Relaxed structures: Imm2 Cu2SnTe3(010) on P63/mmc NbSe2(0001)

4 cells of Cu2SnTe3(010) on 10 of NbSe2(0001), with [001] along [1-100]; the film is strained by −0.4% and −0.6% in the plane and +0.5% along its normal. The learned potential PET-MAD placed the film on the substrate, for up to three pairs of terminations. DFT then relaxed up to 6 Å on each side of the interface, with the rest of the substrate held and the rest of the film rigid, and the same atoms of each slab alone.

The interface (16 Cu, 20 Nb, 40 Se, 8 Sn and 24 Te atoms), relaxed in r2SCAN+rVV10:
108
Lattice="0 6.0043 0 -17.3329 0 0 0 0 38.4" pbc="T T F"
Se -13.875 2.002 7.347
Se -10.409 2.002 7.347
Se -6.942 2.002 7.347
Se -3.475 2.002 7.347
Se -0.009 2.002 7.347
Se -15.609 5.004 7.347
Se -12.142 5.004 7.347
Se -8.675 5.004 7.347
Se -5.209 5.004 7.347
Se -1.742 5.004 7.347
Nb -13.872 0.002 9.014
Nb -10.405 0.002 9.014
Nb -6.939 0.002 9.014
Nb -3.472 0.002 9.014
Nb -0.006 0.002 9.014
Nb -15.605 3.004 9.014
Nb -12.139 3.004 9.014
Nb -8.672 3.004 9.014
Nb -5.206 3.004 9.014
Nb -1.739 3.004 9.014
Se -13.872 2.007 10.664
Se -10.406 2.007 10.664
Se -6.939 2.007 10.664
Se -3.472 2.007 10.664
Se -0.006 2.007 10.664
Se -15.605 5.009 10.664
Se -12.139 5.009 10.664
Se -8.672 5.009 10.664
Se -5.206 5.009 10.664
Se -1.739 5.009 10.664
Se -15.585 0.984 13.65
Se -12.15 0.983 13.648
Se -8.68 0.972 13.617
Se -5.2 0.982 13.604
Se -1.72 0.971 13.619
Se -17.31 3.987 13.709
Se -10.424 3.988 13.706
Se -6.946 4.002 13.686
Se -3.454 4.001 13.686
Se -13.868 3.982 13.767
Nb -17.318 0.04 15.314
Nb -13.868 0.031 15.345
Nb -10.414 0.043 15.312
Nb -6.93 0.064 15.292
Nb -3.47 0.063 15.293
Nb -8.68 2.913 15.305
Nb -5.199 2.925 15.29
Nb -1.722 2.913 15.307
Nb -15.614 2.913 15.37
Nb -12.118 2.911 15.366
Se -6.933 4.004 16.904
Se -3.468 4.004 16.907
Se -15.606 0.933 17.023
Se -12.127 0.935 17.022
Se -8.667 0.959 17
Se -5.2 0.981 17.003
Se -1.733 0.956 17
Se -13.863 3.989 17.043
Se -10.375 3.994 16.971
Se -0.026 3.992 16.976
Cu -13.841 3.824 19.571
Te -7.281 2.808 19.772
Te -3.072 2.803 19.778
Te -16.092 2.725 19.909
Te -11.583 2.734 19.901
Cu -9.437 3.874 20.427
Cu -0.909 3.869 20.41
Cu -5.176 3.91 20.517
Te -13.837 5.352 21.908
Sn -15.916 1.294 22.232
Sn -11.762 1.301 22.224
Sn -2.976 1.448 22.182
Sn -7.363 1.454 22.179
Te -0.844 5.56 22.249
Te -9.499 5.57 22.257
Te -5.172 5.628 22.305
Cu -13.837 4.243 24.28
Cu -9.526 4.181 24.418
Cu -5.171 4.19 24.428
Cu -0.816 4.182 24.416
Te -15.977 2.846 24.553
Te -11.698 2.845 24.551
Te -7.343 2.869 24.573
Te -2.999 2.868 24.573
Te -13.835 5.848 26.347
Te -9.501 5.848 26.347
Te -5.168 5.848 26.347
Te -0.835 5.848 26.347
Cu -16 1.185 26.466
Cu -11.667 1.185 26.466
Cu -7.334 1.185 26.466
Cu -3 1.185 26.466
Te -16.009 2.521 28.668
Te -11.676 2.521 28.668
Te -7.342 2.521 28.668
Te -3.009 2.521 28.668
Sn -13.843 4.361 28.71
Sn -9.51 4.361 28.71
Sn -5.177 4.361 28.71
Sn -0.844 4.361 28.71
Cu -16.01 0.721 30.425
Cu -11.677 0.721 30.425
Cu -7.343 0.721 30.425
Cu -3.01 0.721 30.425
Te -13.845 5.66 31.13
Te -9.512 5.66 31.13
Te -5.178 5.66 31.13
Te -0.845 5.66 31.13

The strained slab of Imm2 Cu2SnTe3(010) alone (16 Cu, 8 Sn and 24 Te atoms), relaxed in r2SCAN+rVV10:
48
Lattice="0 6.0043 0 -17.3329 0 0 0 0 25.6" pbc="T T F"
Te -16.004 2.654 7.124
Te -11.671 2.654 7.124
Te -7.338 2.654 7.124
Te -3.005 2.654 7.124
Cu -13.838 3.698 7.856
Cu -9.505 3.698 7.855
Cu -5.171 3.698 7.856
Cu -0.838 3.698 7.856
Sn -16.002 1.339 9.532
Sn -11.669 1.339 9.532
Sn -7.336 1.339 9.532
Sn -3.003 1.339 9.532
Te -13.836 5.495 9.603
Te -9.502 5.495 9.603
Te -5.169 5.495 9.603
Te -0.836 5.495 9.603
Cu -13.832 4.151 11.789
Cu -9.499 4.151 11.789
Cu -5.165 4.151 11.789
Cu -0.832 4.151 11.789
Te -15.999 2.817 11.891
Te -11.665 2.817 11.891
Te -7.332 2.817 11.891
Te -2.999 2.817 11.891
Te -13.828 5.822 13.719
Te -9.494 5.822 13.719
Te -5.161 5.822 13.719
Te -0.828 5.822 13.719
Cu -15.993 1.159 13.838
Cu -11.66 1.159 13.838
Cu -7.327 1.159 13.838
Cu -2.994 1.159 13.838
Te -16.002 2.494 16.04
Te -11.669 2.494 16.04
Te -7.335 2.494 16.04
Te -3.002 2.494 16.04
Sn -13.837 4.335 16.082
Sn -9.503 4.335 16.082
Sn -5.17 4.335 16.082
Sn -0.837 4.335 16.082
Cu -16.003 0.694 17.797
Cu -11.67 0.694 17.797
Cu -7.337 0.694 17.797
Cu -3.003 0.694 17.797
Te -13.838 5.633 18.502
Te -9.505 5.633 18.502
Te -5.172 5.633 18.502
Te -0.839 5.633 18.502
